Relaxed structures: P42/mnm Bi2MgO6(110) on Fd-3m Ge(110)

1 cell of Bi2MgO6(110) on 3 of Ge(110), with [1-10] along [1-1-2]; the film is strained by +1.5% and +0.4% in the plane and +0.1% along its normal. The learned potential PET-MAD placed the film on the substrate, for up to three pairs of terminations. DFT then relaxed up to 6 Å on each side of the interface, with the rest of the substrate held and the rest of the film rigid, and the same atoms of each slab alone.

The interface (28 Bi, 66 Ge, 6 H, 14 Mg and 84 O atoms), relaxed in r2SCAN+rVV10:
198
Lattice="4.0008 5.658 0 -8.0016 5.658 0 0 0 60.48" pbc="T T F"
H 0.011 1.942 7.24
H -6 5.136 7.236
H -1.999 5.136 7.236
H 2.002 5.136 7.236
H -3.99 7.6 7.24
H 0.011 7.6 7.24
Ge -3.997 2.852 8.482
Ge 0.004 2.852 8.482
Ge -1.997 4.229 8.482
Ge 2.004 4.229 8.482
Ge -3.997 8.509 8.482
Ge -1.997 9.887 8.482
Ge 0.004 1.418 10.453
Ge -5.998 5.659 10.454
Ge -1.997 5.659 10.454
Ge 2.004 5.659 10.454
Ge -3.997 7.076 10.453
Ge 0.004 7.076 10.453
Ge -3.999 2.829 12.456
Ge 0.002 2.829 12.456
Ge -5.999 4.246 12.455
Ge -1.998 4.246 12.455
Ge 2.003 4.246 12.455
Ge -3.999 8.487 12.456
Ge 0 1.415 14.456
Ge -6.001 5.658 14.456
Ge -2 5.658 14.456
Ge 2 5.658 14.456
Ge -4.001 7.072 14.456
Ge 0 7.072 14.456
Ge -4.001 2.829 16.457
Ge 0 2.829 16.457
Ge -6.001 4.244 16.457
Ge -2 4.244 16.457
Ge 2 4.244 16.457
Ge -4.001 8.487 16.457
Ge 0 1.415 18.457
Ge -6.001 5.658 18.457
Ge -2 5.658 18.457
Ge 2 5.658 18.457
Ge -4.001 7.072 18.457
Ge 0 7.072 18.457
Ge -4.001 2.829 20.458
Ge 0 2.829 20.458
Ge -6.001 4.244 20.458
Ge -2 4.244 20.458
Ge 2 4.244 20.458
Ge -4.001 8.487 20.458
Ge 0 1.415 22.458
Ge -6.001 5.658 22.458
Ge -2 5.658 22.458
Ge 2 5.658 22.458
Ge -4.001 7.072 22.458
Ge 0 7.072 22.458
Ge -1.996 4.196 24.392
Ge -2 9.854 24.393
Ge 0.023 2.824 24.495
Ge 2.001 4.291 24.529
Ge -4.033 8.505 24.453
Ge 0.008 8.451 24.454
Ge -5.969 5.61 26.341
Ge -1.994 5.57 26.359
Ge -3.969 6.975 26.377
Ge 2.053 5.803 26.52
Ge -0.075 7.062 26.459
Ge 0.109 1.494 26.577
Ge -4.168 8.351 28.378
Ge -2.331 9.945 28.367
Ge -3.691 2.635 28.527
Ge -2.208 4.532 28.496
Ge -0.481 2.844 28.647
Ge 2.294 4.58 28.728
O -6.768 5.792 29.184
O 0.754 3.987 29.344
O -1.074 9.154 29.367
O 0.819 7.066 29.641
O -0.536 2.1 30.268
O 2.724 4.924 30.436
Bi -7.517 5.968 31.128
Mg 0.87 3.345 31.318
O -1.802 7.216 31.261
Bi -3.9 7.635 31.282
Mg -4.958 3.54 31.435
O -3.947 5.459 31.405
Bi -1.915 5.043 31.477
O -6.081 7.407 31.469
O -2.782 9.848 31.794
Bi 1.195 6.646 31.866
O -3.222 3.03 32.361
O -0.778 1.051 32.588
O 1.125 4.049 33.157
O -3.974 7.733 33.341
O -1.362 5.751 33.403
O 1.151 6.626 34.394
O -1.388 8.417 34.47
O -3.826 5.038 34.586
O -6.675 7.073 34.568
Bi -5.403 8.665 34.642
O -4.329 10.393 34.623
Mg -0.722 1.108 34.679
Bi -3.363 3.045 34.687
O -1.269 3.099 34.658
Bi -0.091 4.844 34.748
Bi -6.09 4.903 34.651
Mg -2.688 6.788 34.683
O 1.265 3.958 36.02
O -1.398 5.865 35.98
O -4.074 7.708 35.982
O -0.735 1.127 36.739
O -3.396 3.038 36.776
O -6.075 4.876 36.778
Bi -2.075 2.069 38.086
O -0.842 3.804 38.086
Mg -4.736 3.956 38.086
Mg 1.266 3.958 38.086
O -3.517 5.675 38.086
Bi -7.399 5.841 38.087
Bi -1.401 5.839 38.086
O 0.701 5.986 38.085
O -6.175 7.585 38.088
Bi -4.074 7.732 38.087
O -1.958 7.894 38.086
O -4.631 9.766 38.09
O -0.735 1.129 39.434
O -3.399 3.036 39.394
O -6.075 4.879 39.397
O 1.266 3.956 40.153
O -1.395 5.867 40.191
O -4.075 7.705 40.193
Mg -0.734 1.129 41.501
Bi -3.401 3.01 41.5
O -1.299 3.157 41.5
Bi -6.074 4.903 41.502
Bi -0.075 4.898 41.501
O -3.959 5.065 41.501
O 1.158 6.633 41.501
Mg -2.735 6.785 41.501
O -6.631 6.937 41.505
O -1.517 8.504 41.5
Bi -5.399 8.671 41.502
O -4.175 10.414 41.503
O 1.265 3.958 42.849
O -1.398 5.865 42.809
O -4.074 7.708 42.811
O -0.735 1.127 43.568
O -3.396 3.038 43.606
O -6.075 4.876 43.608
Bi -2.075 2.069 44.915
O -0.842 3.804 44.916
Mg -4.736 3.956 44.916
Mg 1.266 3.958 44.916
O -3.517 5.675 44.915
Bi -7.399 5.841 44.917
Bi -1.401 5.839 44.915
O 0.701 5.986 44.915
O -6.175 7.585 44.918
Bi -4.074 7.732 44.917
O -1.958 7.894 44.916
O -4.631 9.766 44.919
O -3.399 3.036 46.224
O -6.075 4.879 46.226
O -0.735 1.129 46.264
O 1.266 3.956 46.983
O -1.395 5.867 47.021
O -4.075 7.705 47.023
Bi -3.405 3.011 48.349
O -1.277 3.167 48.345
Bi -0.068 4.897 48.284
O -3.95 5.067 48.319
O 1.163 6.613 48.34
Mg -2.738 6.782 48.278
O -6.638 6.954 48.347
O -1.528 8.5 48.316
Bi -5.406 8.671 48.285
O -4.199 10.402 48.342
Mg -0.736 1.125 48.378
Bi -6.072 4.899 48.35
O 1.265 3.959 49.646
O -1.431 5.864 49.618
O -4.042 7.708 49.62
O -3.405 3 50.442
O -6.085 4.896 50.444
O -0.742 1.123 50.491
Mg 1.26 3.95 51.627
Bi -1.384 5.815 51.648
Bi -4.102 7.741 51.649
Bi -2.087 2.072 51.887
O -0.795 3.834 51.879
Mg -4.744 3.946 51.897
Bi -7.399 5.829 51.888
O 0.679 5.925 51.896
O -6.165 7.632 51.889
O -4.69 9.721 51.897
O -3.508 5.698 51.978
O -1.982 7.851 51.998
O -3.393 3 53.068
O -6.095 4.897 53.067
O -0.742 1.122 53.165

The strained slab of P42/mnm Bi2MgO6(110) alone (28 Bi, 14 Mg and 84 O atoms), relaxed in r2SCAN+rVV10:
126
Lattice="4.0008 5.658 0 -8.0016 5.658 0 0 0 38.4" pbc="T T F"
O -0.668 0.91 7.521
O -3.336 2.795 7.647
O -6.003 4.683 7.647
O -3.433 5.489 8.744
O -1.906 7.649 8.743
Bi -2.017 1.864 8.799
O -0.729 3.628 8.82
Mg -4.67 3.739 8.839
Bi -7.322 5.615 8.8
O 0.75 5.719 8.821
O -6.09 7.419 8.822
O -4.611 9.51 8.82
Bi -1.312 5.609 9.049
Bi -4.027 7.529 9.05
Mg 1.331 3.74 9.061
O -0.668 0.911 10.199
O -3.326 2.791 10.275
O -6.012 4.69 10.275
O 1.332 3.742 11.05
O -1.361 5.647 11.08
O -3.976 7.495 11.081
Mg -0.667 0.913 12.311
Bi -3.333 2.799 12.35
O -1.204 2.956 12.364
Bi -6.003 4.685 12.351
Bi 0.002 4.686 12.41
O -3.881 4.855 12.388
O 1.233 6.399 12.367
Mg -2.668 6.572 12.423
O -6.568 6.744 12.367
O -1.455 8.287 12.389
Bi -5.338 8.458 12.411
O -4.131 10.186 12.366
O 1.334 3.745 13.719
O -1.33 5.652 13.678
O -4.005 7.495 13.681
O -0.666 0.914 14.438
O -3.327 2.825 14.475
O -6.007 4.663 14.477
Bi -2.006 1.856 15.785
O -0.774 3.591 15.785
Mg -4.667 3.743 15.785
Mg 1.335 3.745 15.785
O -3.448 5.462 15.784
Bi -7.33 5.628 15.786
Bi -1.332 5.626 15.784
O 0.77 5.773 15.784
O -6.106 7.372 15.787
Bi -4.005 7.519 15.786
O -1.889 7.681 15.785
O -4.562 9.553 15.789
O -0.666 0.916 17.133
O -3.33 2.823 17.093
O -6.006 4.666 17.096
O 1.335 3.743 17.852
O -1.327 5.654 17.89
O -4.006 7.492 17.892
Mg -0.665 0.916 19.2
Bi -3.333 2.797 19.199
O -1.231 2.944 19.199
Bi -6.005 4.69 19.201
Bi -0.006 4.685 19.2
O -3.89 4.852 19.2
O 1.227 6.42 19.2
Mg -2.666 6.572 19.2
O -6.563 6.724 19.204
O -1.448 8.291 19.199
Bi -5.33 8.457 19.201
O -4.106 10.201 19.202
O 1.334 3.745 20.548
O -1.33 5.652 20.508
O -4.005 7.495 20.51
O -0.666 0.914 21.267
O -3.327 2.825 21.305
O -6.007 4.663 21.307
Bi -2.006 1.856 22.614
O -0.774 3.591 22.615
Mg -4.667 3.743 22.615
Mg 1.335 3.745 22.615
O -3.448 5.462 22.614
Bi -7.33 5.628 22.616
Bi -1.332 5.626 22.614
O 0.77 5.773 22.614
O -6.106 7.372 22.617
Bi -4.005 7.519 22.616
O -1.889 7.681 22.615
O -4.562 9.553 22.619
O -3.33 2.823 23.923
O -6.006 4.666 23.925
O -0.666 0.916 23.963
O 1.335 3.743 24.682
O -1.327 5.654 24.72
O -4.006 7.492 24.722
Bi -3.336 2.798 26.047
O -1.208 2.954 26.044
Bi -6.003 4.686 26.049
Bi 0.001 4.684 25.983
O -3.882 4.854 26.018
O 1.231 6.4 26.039
Mg -2.669 6.569 25.977
O -6.569 6.741 26.046
O -1.459 8.287 26.015
Bi -5.338 8.458 25.984
O -4.13 10.189 26.041
Mg -0.667 0.912 26.077
O 1.334 3.746 27.345
O -1.362 5.651 27.317
O -3.974 7.495 27.319
O -3.336 2.787 28.141
O -6.016 4.683 28.143
O -0.673 0.91 28.19
Mg 1.329 3.736 29.326
Bi -1.316 5.602 29.347
Bi -4.033 7.528 29.348
Bi -2.018 1.859 29.585
O -0.726 3.621 29.578
Mg -4.675 3.733 29.596
Bi -7.33 5.616 29.587
O 0.748 5.712 29.595
O -6.097 7.419 29.587
O -4.621 9.508 29.596
O -3.439 5.485 29.677
O -1.913 7.638 29.697
O -3.324 2.787 30.767
O -6.026 4.684 30.766
O -0.673 0.909 30.864
